Relaxed structures: amorphous SiO2/HfO2 with an oxide layer of 50% Gd and 50% Po

Each slab has the added oxide between SiO2 below and HfO2 above. Learned potentials melted, quenched and relaxed it. DFT then relaxed only its middle, for up to 12 steps.

A slab (Gd4Hf24O110Po4Si24), relaxed in r2SCAN:
166
Lattice="10.5 0 0 0 10.5 0 0 0 29" pbc="T T F"
O 0.84 8.941 5.064
O 9.098 7.178 5.307
O 3.725 9.862 5.327
O 5.346 7.885 5.383
O 6.382 10.398 5.518
O 1.665 0.791 5.631
O 8.989 4.465 5.569
O 8.192 1.866 5.724
O 2.261 3.598 5.796
O 4.191 5.452 5.76
O 6.791 5.821 5.784
Si 9.937 8.491 5.843
Si 2.143 9.735 5.769
O 8.937 9.77 5.933
Si 5.168 9.394 5.951
Si 8.383 5.905 6.053
Si 7.77 0.373 6.232
Si 5.375 6.476 6.182
Si 1.586 2.216 6.393
Si 9.028 3.075 6.421
O 0.037 2.566 6.599
Si 2.922 4.879 6.587
O 1.899 6.135 6.826
O 2.336 8.826 7.13
O 10.449 7.977 7.298
Si 1.474 7.513 7.606
O 5.347 9.317 7.58
O 8.534 5.994 7.679
O 7.542 0.557 7.828
O 2.355 1.893 7.78
O 5.153 6.781 7.779
O 8.458 3.424 7.919
O 3.437 4.273 8.018
Si 5.214 8.133 8.694
Si 2.932 2.97 8.833
Si 8.52 4.809 8.789
O 1.256 7.139 9.178
Si 7.797 0.874 9.395
O 6.637 7.814 9.418
O 7.238 4.714 9.742
O 9.8 5.333 9.673
O 9.388 0.982 9.791
O 4.027 2.248 9.794
O 1.734 3.55 9.793
O 4.102 7.955 9.841
O 9.192 7.988 9.844
O 6.961 2.129 9.937
Si 10.374 6.849 10.067
O 7.383 10.069 10.223
Si 7.753 8.507 10.335
Po 4.41 5.85 10.638
Si 6.946 3.496 10.83
O 0.818 9.93 10.893
Si 10.205 0.619 11.13
O 3.155 0.361 11.443
Si 3.957 1.801 11.402
Si 1.475 3.259 11.365
O 5.52 4.035 11.452
O 0.49 1.967 11.553
O 0.248 6.958 11.595
O 2.972 5.761 11.893
O 7.514 8.235 11.916
O 2.899 2.878 12.022
O 7.994 3.522 12.043
Si 2.025 9.893 11.98
O 5.59 6.501 12.161
O 5.218 1.549 12.322
O 0.692 4.356 12.264
O 9.377 0.16 12.483
O 2.738 8.526 12.573
Si 6.355 7.73 12.883
Gd 1.404 6.507 13.241
O 5.272 8.879 13.353
O 1.222 10.264 13.396
Gd 6.686 4.656 13.535
Si 10.121 9.921 13.762
Po 10.34 3.322 13.915
Si 3.735 8.689 13.912
O 9.849 8.383 14.083
O 6.977 7.015 14.179
Gd 5.358 0.955 14.385
O 1.64 2.227 14.582
O 8.737 4.59 14.622
O 3.479 10.14 14.617
O 6.512 2.813 14.819
O 1.089 4.787 14.761
O 3.418 7.379 14.78
O 7.381 10.369 14.908
O 10.198 0.233 15.206
O 5.177 5.096 15.163
Hf 1.76 0.403 15.587
O 3.908 2.622 15.586
Gd 8.052 8.294 15.62
Po 8.095 1.491 16.031
Hf 2.094 3.514 16.126
O 10.405 3.096 16.248
Hf 4.556 6.569 16.404
Hf 5.398 3.573 16.506
O 9.273 6.645 16.499
Hf 9.181 4.579 16.61
O 5.568 8.259 16.559
O 2.041 9.396 16.785
O 6.187 1.363 16.866
O 7.545 3.466 17.136
O 3.502 4.777 17.149
O 2.047 1.706 17.177
O 6.033 5.561 17.514
O 1.03 5.363 17.597
O 7.528 9.056 17.762
O 8.505 1.119 18.102
O 10.464 8.852 18.093
O 3.638 7.311 18.218
Hf 10.207 6.825 18.276
O 4.685 2.474 18.461
Hf 5.517 8.901 18.475
O 9.08 5.081 18.572
Hf 2.145 9.037 18.697
Hf 6.692 1.946 18.828
O 3.879 10.125 18.761
Hf 2.531 5.485 18.881
Hf 2.882 1.731 19.06
Hf 7.252 5.655 19.113
Po 8.841 9.582 19.209
O 2.073 3.591 19.384
O 1.373 7.146 19.522
O 8.737 7.383 19.459
O 6.402 0.096 19.567
O 1.451 0.256 19.556
O 6.616 3.808 19.641
O 6.139 7.341 19.584
O 2.525 1.97 21.207
O 7.774 1.981 21.199
O 2.527 5.475 21.206
O 7.777 5.467 21.199
O 2.523 8.972 21.207
O 7.772 8.969 21.198
O 0 1.974 21.393
O 5.248 1.974 21.393
O 0.003 5.475 21.398
O 5.25 5.473 21.391
O 5.246 8.974 21.394
O 10.497 8.974 21.393
Hf 1.117 0.223 21.689
Hf 6.363 0.224 21.682
Hf 1.12 3.723 21.689
Hf 6.371 3.723 21.684
Hf 1.119 7.224 21.691
Hf 6.366 7.223 21.681
Hf 3.785 1.971 22.789
Hf 9.032 1.973 22.783
Hf 3.787 5.471 22.787
Hf 9.032 5.471 22.785
Hf 3.782 8.972 22.79
Hf 9.03 8.972 22.782
O 7.74 0.224 23.147
O 2.491 0.222 23.161
O 4.933 0.223 23.214
O 10.18 0.223 23.211
O 2.496 3.725 23.159
O 4.938 3.722 23.212
O 7.743 3.725 23.16
O 10.185 3.721 23.213
O 2.494 7.225 23.163
O 4.936 7.222 23.21
O 7.742 7.22 23.151
O 10.182 7.224 23.214

A slab (Gd4Hf24O110Po4Si24), relaxed in r2SCAN:
166
Lattice="10.5 0 0 0 10.5 0 0 0 30" pbc="T T F"
O 9.739 0.756 5.467
O 1.187 9.284 5.597
O 9.006 8.667 5.795
O 8.738 3.546 5.894
O 8.251 6.157 5.879
Si 10.173 9.781 6.053
O 3.973 8.956 6.196
O 6.047 0.08 6.312
O 2.245 6.961 6.254
Si 9.345 2.083 6.378
O 5.645 2.652 6.404
O 3.972 4.904 6.403
O 6.487 8.022 6.465
Si 2.411 8.58 6.469
Si 8.047 7.609 6.592
Si 8.325 4.835 6.816
O 3.032 2.526 6.922
Si 5.438 9.182 6.872
O 0.265 2.458 7.044
Si 4.377 3.445 7.035
Si 6.451 1.424 7.116
O 8.058 1.578 7.238
Si 2.793 5.747 7.182
Si 1.647 2.975 7.676
O 1.712 4.614 7.654
O 6.914 4.845 7.663
O 10.213 9.863 7.675
O 9.506 5.06 7.928
O 2.159 9.079 8.005
O 8.411 7.379 8.201
O 3.34 6.514 8.495
O 5.422 9.258 8.515
O 5.941 1.275 8.649
O 4.755 3.789 8.596
O 0.404 7.352 8.598
Si 0.667 8.96 8.618
Si 9.608 6.411 8.827
Si 6.05 4.673 9.044
O 1.731 2.239 9.106
Si 5.744 10.441 9.59
O 6.093 6.113 9.777
O 6.769 3.677 10.133
Si 3.03 6.776 10.119
O 0.274 9.345 10.108
O 9.469 6.178 10.411
O 4.434 0.142 10.537
O 3.229 8.327 10.54
O 7.007 10.024 10.52
Si 1.137 2.6 10.583
O 0.339 4 10.554
O 1.597 6.261 10.621
O 0.075 1.391 10.811
Si 0.282 5.505 11.148
O 4.024 5.999 11.154
Si 5.605 6.216 11.324
Si 0.446 10.401 11.307
Si 3.452 9.686 11.39
O 2.019 10.386 11.64
Si 6.951 3.59 11.731
O 2.23 2.781 11.789
O 8.505 3.678 12.111
O 6.168 7.484 12.132
Po 7.957 8.883 12.052
O 6.149 4.961 12.279
O 6.25 2.288 12.419
O 9.979 9.868 12.487
O 0.039 5.646 12.728
O 4.031 9.521 12.905
O 7.591 10.495 13.182
O 0.414 1.959 13.38
Si 1.976 2.451 13.385
Si 6.706 1.301 13.638
O 3.007 1.3 13.818
Po 9.687 4.029 13.778
O 8.037 7.998 14.075
Si 3.927 0.046 14.175
Gd 6.462 6.313 14.324
O 5.423 0.669 14.409
Gd 9.74 0.559 14.535
O 7.864 2.056 14.495
O 1.974 3.597 14.521
O 8.067 4.794 14.705
O 4.726 6.933 15.137
O 0.007 9 15.403
O 3.299 9.788 15.489
Hf 8.552 8.503 15.977
O 1.09 0.882 16.061
O 10.098 3.282 16.081
O 8.611 0.102 16.374
O 6.638 8.967 16.402
Po 7.561 3.427 16.551
Hf 1.48 9.401 16.56
Po 1.423 2.825 16.671
O 6.306 5.076 16.697
Gd 4.567 8.259 16.709
O 6.106 2.019 16.754
O 8.955 6.888 16.871
O 2.287 7.63 17.228
Hf 6.821 0.258 17.453
O 4.995 10.18 18.224
O 0.699 9.7 18.409
O 0.585 2.103 18.509
O 1.078 4.751 18.452
Hf 2.738 6.082 18.545
O 4.619 6.933 18.476
O 7.992 1.635 18.562
O 7.806 4.211 18.647
O 4.169 4.473 18.626
O 8.172 9.625 18.632
Hf 6.002 5.505 18.684
Gd 9.477 5.869 18.715
Hf 9.682 0.606 19.017
O 7.301 6.858 19.376
O 3.313 1.72 19.686
O 2.054 7.032 20.014
O 9.791 7.536 20.002
Hf 4.505 0.135 20.064
O 5.885 1.868 20.247
Hf 7.692 2.873 20.22
Hf 4.296 3.285 20.24
Hf 0.737 3.384 20.168
Hf 7.945 8.502 20.23
Hf 1.005 8.651 20.235
O 9.58 2.017 20.474
O 6.119 4.454 20.563
O 9.708 4.546 20.631
O 2.543 4.271 20.716
O 6.241 9.682 20.712
O 2.702 9.784 20.663
O 9.728 9.906 20.689
O 0.885 3.275 22.323
O 4.41 3.276 22.326
O 7.897 3.273 22.329
O 0.899 8.526 22.321
O 4.419 8.528 22.319
O 7.909 8.525 22.324
O 0.9 0.554 22.514
O 4.405 0.555 22.512
O 7.903 0.555 22.521
O 0.902 5.801 22.521
O 4.407 5.803 22.522
O 7.903 5.804 22.527
Hf 2.652 4.695 22.806
Hf 6.155 4.69 22.815
Hf 9.649 4.689 22.812
Hf 2.654 9.944 22.799
Hf 6.156 9.94 22.802
Hf 9.651 9.94 22.805
Hf 0.896 2.027 23.906
Hf 4.402 2.026 23.907
Hf 7.899 2.027 23.914
Hf 0.905 7.279 23.907
Hf 4.41 7.281 23.906
Hf 7.908 7.28 23.913
O 2.65 0.886 24.324
O 6.147 0.88 24.33
O 9.652 0.881 24.332
O 2.644 3.325 24.273
O 6.149 3.323 24.291
O 9.643 3.324 24.29
O 2.656 6.139 24.33
O 6.155 6.135 24.338
O 9.658 6.133 24.336
O 2.66 8.579 24.27
O 6.16 8.577 24.282
O 9.656 8.576 24.284

A slab (Gd4Hf24O110Po4Si24), relaxed in r2SCAN:
166
Lattice="10.5 0 0 0 10.5 0 0 0 29" pbc="T T F"
O 8.508 2.124 5.135
O 8 7.351 5.146
O 0.157 7.94 5.103
O 2.84 7.321 5.186
O 0.565 1.267 5.29
O 2.162 9.77 5.3
O 5.884 2.443 5.375
O 5.411 6.386 5.351
O 3.276 1.653 5.506
O 7.429 4.682 5.504
O 9.048 9.944 5.501
Si 1.643 8.293 5.683
Si 9.534 1 5.768
Si 7.337 3.072 5.809
Si 6.974 6.236 5.822
Si 9.2 8.319 5.752
Si 1.981 0.748 5.915
Si 3.934 6.487 6.045
Si 4.66 1.943 6.325
O 3.195 5.057 6.27
O 4.979 0.571 7.14
O 1.437 8.235 7.28
O 9.583 1.3 7.372
O 7.467 2.858 7.417
O 4.41 3.12 7.414
O 7.012 6.582 7.423
O 9.196 7.953 7.355
O 4.149 7.168 7.486
O 1.915 0.639 7.561
Si 3.121 4.091 7.558
O 1.792 3.168 7.69
O 7.395 0.229 7.987
Si 8.22 1.629 8.175
Si 5.835 0.018 8.393
Si 8.152 7.243 8.383
Si 1.863 1.843 8.652
O 2.834 5.084 8.777
O 5.569 8.983 8.778
O 8.925 5.869 8.888
Si 4.53 7.73 8.939
Si 1.64 8.323 8.873
O 3.179 8.504 9.4
O 3.211 1.855 9.527
O 1.149 6.911 9.472
O 5.621 1.141 9.595
O 0.816 9.475 9.637
O 8.418 1.94 9.723
O 0.75 1.904 9.813
O 7.856 8.022 9.773
Si 1.769 5.505 9.931
O 4.882 3.909 10.02
O 4.988 6.573 9.993
Si 4.613 2.305 10.147
O 0.417 4.654 10.229
Si 9.425 5.332 10.319
O 8.375 4.249 10.919
Si 4.47 5.29 10.921
O 2.824 5.46 11.146
Si 8.436 2.66 11.162
O 9.456 6.581 11.349
Si 8.527 7.922 11.295
Si 0.621 9.461 11.274
O 9.508 9.247 11.434
Si 0.819 1.956 11.459
O 4.544 2.076 11.767
O 1.012 0.405 11.908
O 9.806 2.322 11.95
O 1.687 8.493 11.991
O 7.259 2.07 12.098
O 1.941 2.814 12.191
O 4.849 4.885 12.424
Po 3.704 9.333 12.356
O 7.594 7.97 12.569
O 4.335 7.536 12.671
Si 5.8 1.753 12.808
O 5.752 0.167 13.021
Hf 3.434 3.629 13.27
Gd 7.926 10.082 13.551
O 5.481 2.77 13.983
O 2.266 5.041 14.071
O 9.767 8.959 14.202
O 3.212 9.404 14.235
Gd 3.218 6.957 14.608
Gd 8.538 7.061 14.764
O 7.501 5.09 14.894
O 3.263 3.029 15.133
Po 1.025 9.734 15.077
Po 8.896 3.41 15.24
O 7.287 8.863 15.228
O 8.246 0.827 15.324
O 10.264 4.972 15.532
O 1.361 7.82 15.485
Hf 1.655 3.989 15.844
O 0.277 2.438 15.944
Gd 5.756 4.014 15.935
O 4.529 5.905 16.029
O 2.364 0.436 16.517
Hf 8.23 9.87 16.695
O 7.855 3.434 16.908
O 10.344 9.963 16.857
O 8.644 7.602 17.002
O 2.212 5.458 17.051
O 5.075 2.508 17.575
Hf 0.532 1.247 17.682
O 2.089 2.809 17.711
O 5.685 7.639 17.826
O 2.534 7.793 17.832
Hf 3.533 1.213 17.909
Po 0.623 6.778 17.894
Hf 4.098 6.389 17.984
O 6.007 5.073 18.121
O 9.198 1.557 18.187
Hf 7.496 6.505 18.231
O 7.041 10.031 18.24
O 8.832 5.161 18.705
O 4.215 10.101 18.856
O 1.788 0.367 19.004
Hf 9.008 3.251 19.241
Hf 5.45 3.499 19.306
O 3.837 4.893 19.323
O 0.898 5.338 19.304
Hf 5.824 8.962 19.33
Hf 2.096 3.84 19.476
Hf 2.412 9.038 19.454
O 0.658 7.972 19.627
O 3.796 2.351 19.815
O 0.411 2.632 19.798
O 7.231 2.674 19.847
O 7.311 7.555 19.853
O 4.016 7.703 19.868
O 2.161 3.648 21.489
O 9.159 3.648 21.484
O 5.658 3.654 21.486
O 2.162 8.896 21.488
O 5.659 8.903 21.484
O 9.156 8.899 21.485
O 2.159 1.119 21.68
O 5.658 1.126 21.678
O 9.16 1.122 21.68
O 2.158 6.369 21.682
O 5.659 6.376 21.685
O 9.159 6.371 21.675
Hf 0.41 2.236 21.97
Hf 3.908 2.239 21.97
Hf 7.409 2.24 21.967
Hf 0.409 7.485 21.967
Hf 3.907 7.488 21.972
Hf 7.409 7.49 21.968
Hf 2.158 4.899 23.073
Hf 5.658 4.903 23.073
Hf 9.158 4.902 23.067
Hf 2.158 10.149 23.072
Hf 5.658 10.153 23.068
Hf 9.157 10.151 23.07
O 0.408 3.606 23.441
O 3.91 3.607 23.445
O 7.409 3.608 23.441
O 0.407 8.855 23.439
O 3.91 8.857 23.445
O 7.409 8.858 23.443
O 0.408 0.797 23.499
O 3.908 0.799 23.496
O 7.407 0.8 23.493
O 0.406 6.048 23.496
O 3.906 6.049 23.5
O 7.412 6.05 23.495

A slab (Gd4Hf24O110Po4Si24), relaxed in r2SCAN:
166
Lattice="10.5 0 0 0 10.5 0 0 0 30" pbc="T T F"
O 2.934 7.616 5.408
O 2.021 5.082 5.561
O 2.283 10.496 5.776
O 10.009 3.853 5.927
O 4.697 5.555 5.966
Si 3.159 6.142 6.092
O 1.854 2.555 6.181
O 7.084 4.106 6.182
Si 2.674 8.983 6.29
Si 1.091 3.98 6.36
O 6.705 0.15 6.54
O 4.266 1.364 6.747
O 9.384 10.019 6.736
Si 2.622 1.268 6.76
Si 8.585 3.684 6.773
Si 6.032 5.204 6.856
O 4.204 9.258 6.867
Si 5.177 0.056 7.146
O 8.49 2.088 7.117
O 6.965 6.523 7.109
O 1.292 8.655 7.121
Si 8.154 0.487 7.268
O 9.471 7.399 7.34
Si 10.236 8.835 7.532
O 2.877 6.383 7.679
O 1.141 4.42 7.926
O 8.774 4.814 7.953
Si 8.352 6.4 7.972
O 2.164 1.002 8.319
O 5.543 4.683 8.329
Si 2.068 5.465 8.742
O 5.476 10.496 8.709
O 8.065 0.122 8.846
O 10.206 9.215 9.113
O 3.202 4.756 9.636
O 8.028 6.593 9.557
Si 4.815 5.119 9.729
O 1.105 6.4 9.685
O 4.955 6.785 9.716
Si 2.613 0.846 9.898
Si 9.167 10.192 9.941
Si 5.415 0.354 10.243
O 4.11 1.303 10.332
O 2.538 9.769 10.396
O 9.931 0.985 10.5
O 1.745 1.838 10.804
O 5.245 9.33 10.766
Si 5.298 7.748 10.948
O 6.599 1.031 11.075
O 5.33 4.541 11.11
Si 8.077 6.563 11.172
Si 0.676 6.742 11.201
O 8.33 9.61 11.199
O 9.61 7.121 11.434
Si 0.347 1.689 11.625
O 6.722 7.366 11.629
Si 2.779 8.905 11.767
O 1.411 8.033 11.865
O 10.332 3.184 12.005
O 3.978 7.686 11.98
Si 7.445 0.138 12.18
O 8.08 5.298 12.216
O 1.095 5.515 12.163
O 8.44 1.195 12.928
O 0.704 0.868 12.99
Si 0.7 4.151 12.982
O 3.139 9.804 13.04
Po 4.025 4.535 13.085
O 6.39 9.94 13.156
O 2.107 3.386 13.266
O 4.659 2.771 13.849
Si 7.548 5.396 13.768
O 8.961 9.253 13.806
O 5.921 5.44 13.852
Gd 2.807 1.28 14.122
Po 10.085 7.625 14.226
Gd 4.955 8.879 14.175
O 10.427 4.619 14.307
O 8.156 6.771 14.462
Po 9.496 0.575 14.568
O 7.907 4.208 14.848
O 3.624 4.956 15.07
O 0.421 9.181 15.387
O 7.697 0.55 15.53
Gd 5.824 3.689 15.643
O 4.02 10.346 15.587
O 1.728 1.724 15.932
O 10.449 6.693 16.134
Hf 9.671 4.499 16.18
O 5.796 8.643 16.266
O 2.704 7.816 16.431
O 9.398 2.586 16.665
O 1.195 4.225 16.836
O 5.445 5.471 16.897
Hf 6.751 0.084 17.116
Si 1.807 2.739 17.148
Gd 3.174 5.578 17.098
O 6.019 2.102 17.182
O 8.279 5.545 17.326
Hf 6.576 6.991 17.328
Po 0.862 8.214 17.297
Hf 3.928 9.28 17.335
O 7.923 8.782 17.592
O 3.352 3.102 17.669
O 5.069 0.078 18.322
O 4.873 7.696 18.416
O 2.373 9.937 18.445
Hf 9.467 1.923 18.549
O 1.098 2.161 18.532
O 1.619 6.649 18.498
O 7.845 0.721 18.688
O 10.201 10.466 18.732
Hf 4.781 2.128 18.773
O 9.811 3.9 18.902
O 6.96 6.607 19.259
Hf 8.729 9.18 19.281
Hf 8.699 5.521 19.36
O 9.602 7.327 19.388
O 5.609 3.66 19.614
Hf 1.302 0.156 20.038
Hf 1.021 3.554 20.364
Hf 1.107 6.873 20.433
Hf 5.522 7.493 20.401
O 0.801 8.814 20.408
O 7.04 9.276 20.366
O 2.4 5.07 20.457
O 4.841 1.338 20.686
O 2.344 1.893 20.653
O 10.059 1.861 20.678
O 3.575 8.071 20.762
O 7.879 4.561 20.907
O 10.324 5.292 20.883
Hf 6.107 3.827 21.506
O 5.169 5.803 21.555
Hf 6.102 0.123 21.651
O 7.06 2.041 21.882
O 7.645 7.047 21.964
O 5.609 8.482 22.196
O 2.081 10.291 22.195
O 1.717 3.647 22.32
O 1.935 6.907 22.334
O 10.092 10.266 22.318
Hf 3.293 1.655 22.456
Hf 8.899 1.512 22.609
O 4.341 3.473 22.609
Hf 3.235 5.267 22.634
Hf 8.932 5.335 22.574
O 9.978 7.125 22.572
Hf 3.524 8.691 22.643
O 9.587 3.43 22.813
O 4.52 0.115 22.881
Hf 8.594 8.634 22.979
O 7.591 10.428 22.977
O 7.022 4.847 23.354
Hf 6.149 6.711 23.433
O 4.154 6.858 23.695
Hf 0.9 10.364 23.907
Hf 0.724 3.479 24.014
Hf 0.838 7.017 24.033
O 2.112 1.696 24.119
O 10.108 1.514 24.301
O 2.104 5.122 24.342
O 2.193 8.743 24.273
O 10.128 5.305 24.354
O 7.425 7.838 24.384
O 10.166 8.775 24.458

A slab (Gd4Hf24O110Po4Si24), relaxed in r2SCAN:
166
Lattice="10.5 0 0 0 10.5 0 0 0 30" pbc="T T F"
O 0.076 7.246 5.464
O 2.615 6.814 5.64
O 3.907 4.44 6.045
O 7.717 6.801 5.993
O 5.443 2.107 6.131
O 1.752 9.341 6.106
O 6.523 4.466 6.182
Si 1.427 7.761 6.216
O 3.986 0.092 6.29
O 5.176 6.732 6.282
Si 9.23 7.217 6.393
Si 3.738 6.014 6.473
O 6.92 10.473 6.476
Si 5.208 3.607 6.608
O 9.103 8.836 6.579
Si 6.545 5.991 6.749
Si 5.449 0.635 6.81
Si 2.524 10.424 7.038
Si 8.323 10.082 7.247
O 1.488 1.186 7.264
O 9.348 0.839 7.449
O 9.539 5.99 7.437
O 10.342 3.313 7.478
O 1.266 7.563 7.832
Si 0.108 1.765 7.958
O 3.376 6.123 8.058
O 5.057 3.62 8.224
Si 10.142 4.735 8.258
O 5.37 0.556 8.43
O 6.45 5.825 8.4
O 2.964 9.984 8.557
O 7.96 9.428 8.673
Si 2.001 6.512 8.829
O 1.083 5.178 8.869
Si 5.653 4.68 9.287
Si 4.172 0.146 9.435
O 0.289 1.77 9.556
O 9.213 4.606 9.595
O 6.694 3.864 10.202
O 2.335 7.234 10.184
O 3.573 1.38 10.257
O 4.505 5.199 10.324
Si 7.965 9.146 10.288
O 4.818 9.703 10.547
O 6.773 8.138 10.845
O 9.437 8.644 10.835
O 7.592 0.052 11.02
Si 0.309 2.169 11.125
Si 9.63 4.803 11.157
O 0.354 3.767 11.405
O 10.122 6.266 11.56
Si 2.648 7.282 11.741
Si 5.461 8.757 11.682
Si 3.152 1.704 11.788
O 9.44 1.68 11.768
Si 6.896 3.842 11.796
O 1.54 1.478 11.892
O 3.479 3.265 11.858
Si 4.155 4.694 11.861
Si 7.995 1.119 12.138
O 8.345 4.495 12.119
Si 10.138 7.8 12.085
O 4.082 7.929 12.082
O 6.887 2.291 12.235
O 2.949 5.752 12.299
O 1.3 8 12.352
O 5.683 4.67 12.509
O 3.86 0.819 12.921
O 5.995 9.156 13.153
O 9.389 8.137 13.462
O 8.162 0.527 13.63
O 3.872 4.161 14.36
Gd 7.545 8.75 14.738
Po 3.983 10.245 14.727
Po 2.904 5.811 14.884
Po 0.693 9.818 15.03
Si 8.43 1.326 15.093
O 2.356 8.677 15.244
O 10.031 1.502 15.272
O 7.588 2.712 15.257
O 2.206 0.8 15.364
O 1.272 4.828 15.39
O 5.066 1.055 15.798
Po 8.323 4.788 15.821
O 7.865 0.093 15.967
O 7.582 6.837 16.024
Gd 5.015 3.269 16.11
Gd 1.144 2.813 16.302
O 4.402 5.963 16.265
O 5.798 8.764 16.337
O 10.291 9.306 16.73
O 9.748 4.075 17.017
O 6.665 4.602 16.996
O 3.121 3.459 17.085
Hf 5.769 7.005 17.261
Gd 6.368 0.135 17.631
O 5.556 2.287 18.344
O 4.223 7.655 18.514
O 1.074 2.772 18.593
O 8.397 10.438 18.743
O 1.382 0.1 18.77
O 8.279 2.702 18.845
O 1.198 5.276 18.844
O 1.329 8.088 18.8
Hf 10.189 9.451 18.811
O 4.505 10.429 18.784
Hf 2.845 4.072 18.95
O 4.762 4.976 18.872
O 8.281 5.211 18.927
Hf 6.612 3.894 19.174
Hf 9.941 3.983 19.172
O 6.616 7.34 19.154
Hf 2.992 9.194 19.248
O 9.689 7.838 19.959
O 3.119 2.546 20.186
Hf 4.645 6.553 20.223
Hf 4.858 1.321 20.263
Hf 8.274 1.288 20.306
Hf 1.285 1.444 20.275
Hf 8.154 6.616 20.277
Hf 1.197 6.711 20.256
O 10.06 2.565 20.607
O 10.098 0.043 20.683
O 6.512 0.12 20.715
O 6.463 2.634 20.691
O 2.968 5.35 20.684
O 3.02 7.832 20.711
O 2.981 0.088 20.81
O 6.44 5.394 20.793
O 10.009 5.386 20.769
O 1.251 1.26 22.404
O 4.742 1.26 22.403
O 8.248 1.255 22.401
O 1.255 6.507 22.385
O 4.738 6.508 22.386
O 8.248 6.502 22.383
O 1.25 3.978 22.596
O 4.75 3.979 22.597
O 8.249 3.973 22.587
O 1.252 9.232 22.587
O 4.748 9.232 22.587
O 8.25 9.228 22.58
Hf 2.999 5.095 22.875
Hf 6.5 5.09 22.87
Hf 10 5.089 22.87
Hf 6.5 10.346 22.879
Hf 10.001 10.345 22.88
Hf 3 10.351 22.884
Hf 1.249 2.508 23.991
Hf 4.749 2.509 23.99
Hf 8.25 2.506 23.987
Hf 1.252 7.755 23.971
Hf 4.748 7.757 23.972
Hf 8.25 7.754 23.966
O 2.998 6.463 24.35
O 6.498 6.461 24.337
O 10.001 6.458 24.338
O 2.999 1.213 24.366
O 6.5 1.21 24.357
O 9.999 1.208 24.359
O 3 3.657 24.41
O 6.503 3.655 24.409
O 9.996 3.653 24.408
O 3 8.905 24.403
O 6.502 8.901 24.398
O 9.998 8.898 24.396
